Relaxed structures: Fddd Sc2Se3(001) on I-42d CuGaS2(110)

1 cell of Sc2Se3(001) on 1 of CuGaS2(110), with [110] along [1-11]; the film is strained by −2.4% and −3.5% in the plane and +1.5% along its normal. The learned potential PET-MAD placed the film on the substrate, for up to three pairs of terminations. DFT then relaxed up to 6 Å on each side of the interface, with the rest of the substrate held and the rest of the film rigid, and the same atoms of each slab alone.

The interface (12 Cu, 12 Ga, 24 S, 16 Sc and 24 Se atoms), relaxed in r2SCAN+rVV10:
88
Lattice="6.4373 0 0 -2.0646 6.0972 0 0 0 57.6" pbc="T T F"
S 3.248 2.337 6.645
S -1.048 5.406 6.969
Ga 2.928 0.373 7.49
Cu 5.068 3.237 7.499
Cu 2.353 2.87 8.666
S 2.195 5.25 8.845
Ga 4.312 6.092 8.842
S 0.088 2.283 8.877
S 3.263 2.287 10.711
Ga -1.013 3.061 10.721
S -1.018 5.346 10.728
Cu 1.143 6.093 10.706
Cu 0 0 12.597
S 0.029 2.285 12.599
Ga 2.186 3.049 12.597
S 2.218 5.337 12.595
Ga 3.219 0 14.473
S 3.25 2.288 14.475
Cu -1.032 3.049 14.473
S -1.003 5.334 14.471
Ga 0 0 16.349
S 0.031 2.288 16.347
Cu 2.186 3.049 16.349
S 2.216 5.334 16.35
Cu 3.219 0 18.224
S 3.248 2.285 18.223
Ga -1.032 3.049 18.224
S -1.001 5.337 18.226
Cu 0 0 20.1
S 0.029 2.285 20.102
Ga 2.186 3.049 20.1
S 2.218 5.337 20.099
Ga 3.219 0 21.976
S 3.25 2.288 21.978
Cu -1.032 3.049 21.976
S -1.003 5.334 21.974
Cu 2.163 3.05 23.844
Ga 4.37 6.089 23.836
S 0.01 2.273 23.859
S 2.217 5.338 23.856
S -0.912 5.292 25.643
Cu 3.274 0.055 25.749
Ga 5.358 3.009 25.737
S 3.186 2.327 25.758
Cu 4.363 6.054 27.358
S 0.006 2.267 27.613
Ga 2.131 3.199 27.617
S 2.182 5.441 27.658
Sc 5.218 0.763 29.613
Se 3.106 2.36 29.64
Se -1.112 5.372 29.607
Sc 1.937 0.814 31.524
Se -0.161 2.367 31.516
Sc 4.195 3.941 31.53
Se 2.044 5.413 31.55
Se 3.032 2.39 33.42
Sc 5.189 0.868 33.478
Se -1.153 5.409 33.471
Sc 1.983 0.872 35.403
Se -0.18 2.403 35.434
Se 2.078 5.435 35.436
Sc 0.944 3.92 37.341
Sc 5.199 0.871 37.369
Se 3.072 2.394 37.354
Se -1.173 5.452 37.356
Sc 1.983 0.873 39.308
Se -0.161 2.424 39.276
Se 2.059 5.411 39.275
Sc 0.947 3.92 41.241
Se 3.092 2.363 41.274
Se -1.194 5.476 41.275
Sc 1.977 0.872 43.21
Se -0.142 2.404 43.196
Sc 4.165 3.92 43.179
Se 2.039 5.442 43.193
Se 3.11 2.386 45.115
Sc 0.949 3.919 45.147
Se -1.214 5.453 45.115
Sc 4.168 3.919 47.007
Se -0.12 2.389 47.105
Se 2.018 5.452 47.103
Se 3.043 2.337 48.933
Se -1.144 5.504 48.928
Sc 5.199 0.871 49.087
Sc 0.95 3.919 49.085
Sc 4.172 3.92 50.613
Se -0.223 2.445 50.991
Se 2.123 5.392 50.992

The strained slab of Fddd Sc2Se3(001) alone (16 Sc and 24 Se atoms), relaxed in r2SCAN+rVV10:
40
Lattice="6.4373 0 0 -2.0646 6.0972 0 0 0 34.56" pbc="T T F"
Se 3.157 2.342 6.556
Se -1.253 5.491 6.556
Sc 5.204 0.868 6.905
Sc 1.984 0.867 8.467
Sc 4.171 3.916 8.46
Se -0.118 2.438 8.603
Se 2.023 5.394 8.603
Se 3.046 2.398 10.437
Se -1.14 5.434 10.439
Sc 5.204 0.867 10.54
Sc 1.986 0.869 12.406
Se -0.177 2.401 12.437
Se 2.081 5.432 12.438
Sc 0.948 3.918 14.344
Sc 5.202 0.868 14.372
Se 3.075 2.391 14.357
Se -1.17 5.45 14.359
Sc 1.987 0.87 16.311
Se -0.158 2.422 16.279
Se 2.063 5.409 16.278
Sc 0.951 3.917 18.244
Se 3.095 2.36 18.276
Se -1.19 5.473 18.278
Sc 1.981 0.869 20.213
Se -0.139 2.401 20.199
Sc 4.168 3.917 20.182
Se 2.042 5.439 20.196
Se 3.114 2.383 22.118
Sc 0.953 3.917 22.15
Se -1.21 5.45 22.117
Sc 4.171 3.916 24.01
Se -0.116 2.387 24.108
Se 2.021 5.449 24.105
Se 3.046 2.335 25.936
Se -1.14 5.501 25.931
Sc 5.203 0.868 26.09
Sc 0.953 3.916 26.088
Sc 4.176 3.917 27.616
Se -0.22 2.442 27.994
Se 2.127 5.39 27.994
